Relaxed structures: Pnma FeB(110) on Pna21 BiInO3(010)

2 cells of FeB(110) on 1 of BiInO3(010), with [1-10] along [100]; the film is strained by +2.3% and −3.8% in the plane and +0.8% along its normal. The learned potential PET-MAD placed the film on the substrate, for up to three pairs of terminations. DFT then relaxed up to 6 Å on each side of the interface, with the rest of the substrate held and the rest of the film rigid, and the same atoms of each slab alone.

The interface (36 B, 14 Bi, 36 Fe, 14 In and 42 O atoms), relaxed in r2SCAN+rVV10:
142
Lattice="5.9716 0 0 0 8.3225 0 0 0 44.8" pbc="T T F"
O 4.521 7.03 6.883
O 4.237 1.939 7.026
O 5.772 4.326 7.402
Bi 3.586 3.946 7.586
Bi 3.062 8.303 7.552
In 0.149 6.371 7.945
In 0.108 2.243 7.997
O 2.163 6.227 8.541
O 0.465 0.245 8.581
O 1.917 2.888 8.805
O 4.623 3.124 9.473
O 3.402 0.262 9.73
O 5.121 6.324 9.854
In 2.985 2.256 10.543
In 3.037 6.462 10.483
Bi 5.676 0.025 10.624
Bi 0.399 4.254 10.603
O 2.676 4.474 11.241
O 0.992 2.202 11.448
O 1.297 7.114 11.644
O 4.215 7.118 12.263
O 3.966 2.22 12.46
O 5.694 4.45 12.714
Bi 2.635 0.013 13.364
In 5.971 2.306 13.359
Bi 3.336 4.175 13.35
In 0.001 6.467 13.355
O 0.278 0.289 14
O 2.005 6.381 14.255
O 1.757 2.957 14.451
O 4.743 2.957 15.072
O 4.991 6.381 15.269
O 3.264 0.289 15.523
Bi 5.621 0.013 16.159
In 2.985 2.306 16.164
Bi 0.35 4.175 16.174
In 2.987 6.467 16.168
O 2.708 4.45 16.809
O 0.981 2.22 17.064
O 1.229 7.118 17.26
O 4.215 7.118 17.881
O 3.966 2.22 18.078
O 5.694 4.45 18.332
Bi 2.635 0.013 18.983
In 5.971 2.306 18.977
Bi 3.336 4.175 18.968
In 0.001 6.467 18.974
O 0.278 0.289 19.619
O 2.005 6.381 19.873
O 1.757 2.957 20.07
O 4.757 2.936 20.687
O 4.903 6.456 20.847
O 3.235 0.303 21.17
Bi 5.675 0.015 21.712
Bi 0.386 4.199 21.725
In 3.004 2.305 21.829
In 2.963 6.54 21.833
O 2.796 4.474 22.375
O 1.044 6.85 22.629
O 1.013 2.326 22.701
O 4.002 2.214 23.728
O 3.979 6.78 23.817
O 5.642 4.462 23.857
Bi 3.491 4.335 24.468
In 0.043 6.516 24.468
In 0.008 2.299 24.603
O 0.499 0.248 24.792
Bi 3.191 0.164 25.216
O 1.638 5.642 25.654
O 2.19 2.584 25.967
Fe 0.613 0.049 26.721
Fe 0.657 4.234 26.77
B 1.482 6.353 26.868
B 1.378 2.112 26.97
B 4.608 0.085 27.159
B 4.66 4.253 27.169
Fe 5.314 2.168 27.486
Fe 5.308 6.323 27.539
Fe 3.059 3.163 27.968
Fe 2.984 7.338 27.965
B 3.593 5.251 28.069
B 3.645 1.063 28.203
B 1.01 7.286 28.421
B 1.019 3.112 28.457
Fe 1.638 1.105 28.813
Fe 1.633 5.274 28.786
Fe 5.317 0.073 29.196
Fe 5.324 4.246 29.201
B 5.953 2.193 29.54
B 5.96 6.353 29.539
B 3.308 0.124 29.715
B 3.306 4.308 29.679
Fe 3.955 2.154 30.086
Fe 3.957 6.305 30.075
Fe 1.663 3.19 30.469
Fe 1.656 7.343 30.464
B 2.304 1.061 30.84
B 2.309 5.222 30.834
B 5.621 3.142 31.018
B 5.621 7.296 31.015
Fe 0.307 1.1 31.386
Fe 0.31 5.256 31.387
Fe 3.949 0.083 31.745
Fe 3.949 4.244 31.745
B 4.615 2.182 32.116
B 4.615 6.343 32.116
B 1.962 0.101 32.301
B 1.962 4.262 32.301
Fe 2.628 2.163 32.673
Fe 2.628 6.324 32.673
Fe 0.304 3.153 33.042
Fe 0.304 7.314 33.042
B 0.97 1.054 33.413
B 0.97 5.215 33.413
B 4.288 3.135 33.599
B 4.288 7.296 33.599
Fe 4.955 1.073 33.97
Fe 4.955 5.234 33.97
Fe 2.63 0.083 34.339
Fe 2.63 4.244 34.339
B 3.297 2.182 34.711
B 3.297 6.343 34.711
B 0.643 0.101 34.896
B 0.643 4.262 34.896
Fe 1.31 2.163 35.267
Fe 1.31 6.324 35.267
Fe 4.957 3.153 35.636
Fe 4.957 7.314 35.636
B 5.623 1.054 36.008
B 5.623 5.215 36.008
B 2.97 3.135 36.193
B 2.97 7.296 36.193
Fe 3.636 1.073 36.565
Fe 3.636 5.234 36.565
Fe 1.312 0.083 36.933
Fe 1.312 4.244 36.933
B 1.978 2.182 37.305
B 1.978 6.343 37.305
B 5.296 0.101 37.49
B 5.296 4.262 37.49
Fe 5.963 2.163 37.862
Fe 5.963 6.324 37.862

The strained slab of Pnma FeB(110) alone (36 B and 36 Fe atoms), relaxed in r2SCAN+rVV10:
72
Lattice="5.9716 0 0 0 8.3225 0 0 0 25.6" pbc="T T F"
Fe 0.728 0.118 7.368
Fe 0.728 4.279 7.368
B 1.37 2.212 7.569
B 1.37 6.373 7.569
B 4.71 0.031 7.725
B 4.71 4.192 7.725
Fe 5.354 2.133 8.139
Fe 5.354 6.294 8.139
Fe 3.042 3.119 8.516
Fe 3.042 7.28 8.516
B 3.635 1.014 8.633
B 3.635 5.175 8.633
B 1.055 3.117 9.052
B 1.055 7.278 9.052
Fe 1.675 1.077 9.382
Fe 1.675 5.239 9.382
Fe 5.363 0.08 9.811
Fe 5.363 4.241 9.811
B 0.034 2.182 10.149
B 0.034 6.343 10.149
B 3.354 0.125 10.274
B 3.354 4.286 10.274
Fe 3.999 2.137 10.657
Fe 3.999 6.298 10.657
Fe 1.711 3.175 11.056
Fe 1.711 7.336 11.056
B 2.357 1.05 11.419
B 2.357 5.211 11.419
B 5.67 3.122 11.612
B 5.67 7.283 11.612
Fe 0.358 1.088 11.984
Fe 0.358 5.249 11.984
Fe 4.001 0.074 12.336
Fe 4.001 4.235 12.336
B 4.668 2.173 12.707
B 4.668 6.335 12.707
B 2.014 0.093 12.893
B 2.014 4.254 12.893
Fe 2.681 2.155 13.264
Fe 2.681 6.316 13.264
Fe 0.356 3.145 13.633
Fe 0.356 7.306 13.633
B 1.023 1.046 14.005
B 1.023 5.207 14.005
B 4.341 3.127 14.19
B 4.341 7.288 14.19
Fe 5.007 1.064 14.561
Fe 5.007 5.226 14.561
Fe 2.683 0.074 14.93
Fe 2.683 4.235 14.93
B 3.349 2.173 15.302
B 3.349 6.335 15.302
B 0.696 0.093 15.487
B 0.696 4.254 15.487
Fe 1.362 2.155 15.859
Fe 1.362 6.316 15.859
Fe 5.009 3.145 16.227
Fe 5.009 7.306 16.227
B 5.676 1.046 16.599
B 5.676 5.207 16.599
B 3.022 3.127 16.784
B 3.022 7.288 16.784
Fe 3.689 1.064 17.156
Fe 3.689 5.226 17.156
Fe 1.364 0.074 17.524
Fe 1.364 4.235 17.524
B 2.031 2.173 17.896
B 2.031 6.335 17.896
B 5.348 0.093 18.081
B 5.348 4.254 18.081
Fe 0.044 2.155 18.453
Fe 0.044 6.316 18.453

The interface (36 B, 14 Bi, 36 Fe, 14 In and 42 O atoms), relaxed in r2SCAN+rVV10:
142
Lattice="5.9716 0 0 0 8.3225 0 0 0 44.8" pbc="T T F"
O 4.521 7.03 6.816
O 4.237 1.939 6.96
O 5.772 4.326 7.335
Bi 3.586 3.946 7.52
Bi 3.062 8.303 7.486
In 0.108 2.243 7.931
In 0.149 6.371 7.879
O 0.465 0.245 8.514
O 2.163 6.227 8.475
O 1.917 2.888 8.739
O 4.623 3.124 9.407
O 3.402 0.262 9.664
O 5.121 6.324 9.788
In 3.037 6.462 10.417
In 2.985 2.256 10.476
Bi 0.399 4.254 10.537
Bi 5.676 0.025 10.558
O 2.676 4.474 11.175
O 0.992 2.202 11.382
O 1.297 7.114 11.578
O 4.215 7.118 12.197
O 3.966 2.22 12.393
O 5.694 4.45 12.648
Bi 2.635 0.013 13.298
In 5.971 2.306 13.293
Bi 3.336 4.175 13.284
In 0.001 6.467 13.289
O 0.278 0.289 13.934
O 2.005 6.381 14.188
O 1.757 2.957 14.385
O 4.743 2.957 15.006
O 4.991 6.381 15.203
O 3.264 0.289 15.457
Bi 5.621 0.013 16.093
In 2.985 2.306 16.098
Bi 0.35 4.175 16.107
In 2.987 6.467 16.102
O 2.708 4.45 16.743
O 0.981 2.22 16.997
O 1.229 7.118 17.194
O 4.215 7.118 17.815
O 3.966 2.22 18.012
O 5.694 4.45 18.266
Bi 2.635 0.013 18.916
In 5.971 2.306 18.911
Bi 3.336 4.175 18.902
In 0.001 6.467 18.907
O 0.278 0.289 19.552
O 2.005 6.381 19.807
O 1.757 2.957 20.003
O 4.704 2.949 20.649
O 4.881 6.422 20.751
O 3.212 0.327 21.083
Bi 5.613 0.057 21.602
Bi 0.351 4.244 21.575
In 2.956 6.551 21.76
In 2.981 2.319 21.86
O 2.654 4.484 22.446
O 0.93 2.211 22.482
O 1.045 6.991 22.496
O 5.543 4.393 23.634
O 4.031 6.662 23.664
O 3.84 2.062 23.839
In 5.861 2.331 24.274
In 0.058 6.441 24.258
Bi 3.33 4.696 24.528
O 0.229 0.237 24.939
O 1.828 6.181 25.251
Bi 3.157 0.464 25.622
O 1.218 3.404 25.579
B 0.206 0.354 26.311
B 0.611 4.111 26.61
Fe 1.333 6.177 27.044
Fe 1.299 2.104 27.164
Fe 5.049 5.277 27.496
B 5.598 7.426 27.543
Fe 4.977 1.147 27.605
B 5.529 3.194 27.677
B 3.026 1.222 27.934
B 3.041 5.254 27.935
Fe 3.63 7.292 28.3
Fe 3.6 3.234 28.372
Fe 1.357 0.015 28.585
Fe 1.343 4.194 28.702
B 2.013 6.228 29.029
B 2.008 2.084 29.073
B 5.293 4.144 29.223
B 5.312 8.288 29.184
Fe 0.01 2.158 29.634
Fe 5.968 6.303 29.564
Fe 3.655 1.081 29.973
Fe 3.667 5.28 30.008
B 4.288 3.199 30.34
B 4.305 7.368 30.326
B 1.657 1.131 30.512
B 1.651 5.314 30.513
Fe 2.287 3.198 30.896
Fe 2.298 7.349 30.863
Fe 5.965 0.04 31.246
Fe 5.959 4.215 31.252
B 0.645 2.077 31.633
B 0.64 6.252 31.62
B 3.95 0.007 31.801
B 3.95 4.168 31.801
Fe 4.617 2.106 32.173
Fe 4.617 6.267 32.173
Fe 2.292 1.115 32.541
Fe 2.292 5.277 32.541
B 2.959 3.215 32.913
B 2.959 7.376 32.913
B 0.305 1.134 33.098
B 0.305 5.295 33.098
Fe 0.972 3.196 33.47
Fe 0.972 7.357 33.47
Fe 4.619 0.025 33.839
Fe 4.619 4.186 33.839
B 5.285 2.087 34.21
B 5.285 6.248 34.21
B 2.632 0.007 34.395
B 2.632 4.168 34.395
Fe 3.298 2.106 34.767
Fe 3.298 6.267 34.767
Fe 0.974 1.115 35.136
Fe 0.974 5.277 35.136
B 1.64 3.215 35.507
B 1.64 7.376 35.507
B 4.958 1.134 35.693
B 4.958 5.295 35.693
Fe 5.625 3.196 36.064
Fe 5.625 7.357 36.064
Fe 3.3 0.025 36.433
Fe 3.3 4.186 36.433
B 3.967 2.087 36.804
B 3.967 6.248 36.804
B 1.313 0.007 36.99
B 1.313 4.168 36.99
Fe 1.98 2.106 37.361
Fe 1.98 6.267 37.361
Fe 5.627 1.115 37.73
Fe 5.627 5.277 37.73
B 0.322 3.215 38.102
B 0.322 7.376 38.102

The strained slab of Pnma FeB(110) alone (36 B and 36 Fe atoms), relaxed in r2SCAN+rVV10:
72
Lattice="5.9716 0 0 0 8.3225 0 0 0 25.6" pbc="T T F"
B 0.678 0.047 7.204
B 0.678 4.208 7.204
Fe 1.282 2.047 7.564
Fe 1.282 6.209 7.564
Fe 5.02 1.053 7.998
B 5.559 3.146 7.969
Fe 5.02 5.214 7.998
B 5.558 7.307 7.969
B 3.003 1.01 8.317
B 3.003 5.171 8.317
Fe 3.615 3.077 8.751
Fe 3.615 7.239 8.751
Fe 1.361 4.073 9.163
Fe 1.361 8.234 9.163
B 2.016 1.969 9.482
B 2.016 6.13 9.482
B 5.288 4.033 9.641
B 5.288 8.194 9.641
Fe 5.958 2.041 10.032
Fe 5.958 6.202 10.032
Fe 3.654 0.998 10.423
Fe 3.654 5.159 10.423
B 4.292 3.103 10.77
B 4.292 7.264 10.77
B 1.649 1.044 10.96
B 1.649 5.205 10.96
Fe 2.295 3.079 11.336
Fe 2.295 7.241 11.336
Fe 5.958 4.106 11.69
Fe 5.958 8.267 11.69
B 0.636 1.982 12.067
B 0.636 6.143 12.067
B 3.95 4.066 12.244
B 3.95 8.227 12.244
Fe 4.617 2.004 12.616
Fe 4.617 6.165 12.616
Fe 2.292 1.014 12.984
Fe 2.292 5.175 12.984
B 2.959 3.113 13.356
B 2.959 7.274 13.356
B 0.305 1.032 13.541
B 0.305 5.193 13.541
Fe 0.972 3.094 13.913
Fe 0.972 7.255 13.913
Fe 4.619 4.084 14.282
Fe 4.619 8.245 14.282
B 5.285 1.985 14.653
B 5.285 6.146 14.653
B 2.632 4.066 14.838
B 2.632 8.227 14.838
Fe 3.298 2.004 15.21
Fe 3.298 6.165 15.21
Fe 0.974 1.014 15.579
Fe 0.974 5.175 15.579
B 1.64 3.113 15.95
B 1.64 7.274 15.95
B 4.958 1.032 16.136
B 4.958 5.193 16.136
Fe 5.625 3.094 16.507
Fe 5.625 7.255 16.507
Fe 3.3 4.084 16.876
Fe 3.3 8.245 16.876
B 3.967 1.985 17.247
B 3.967 6.146 17.247
B 1.313 4.066 17.433
B 1.313 8.227 17.433
Fe 1.98 2.004 17.804
Fe 1.98 6.165 17.804
Fe 5.627 1.014 18.173
Fe 5.627 5.175 18.173
B 0.322 3.113 18.545
B 0.322 7.274 18.545
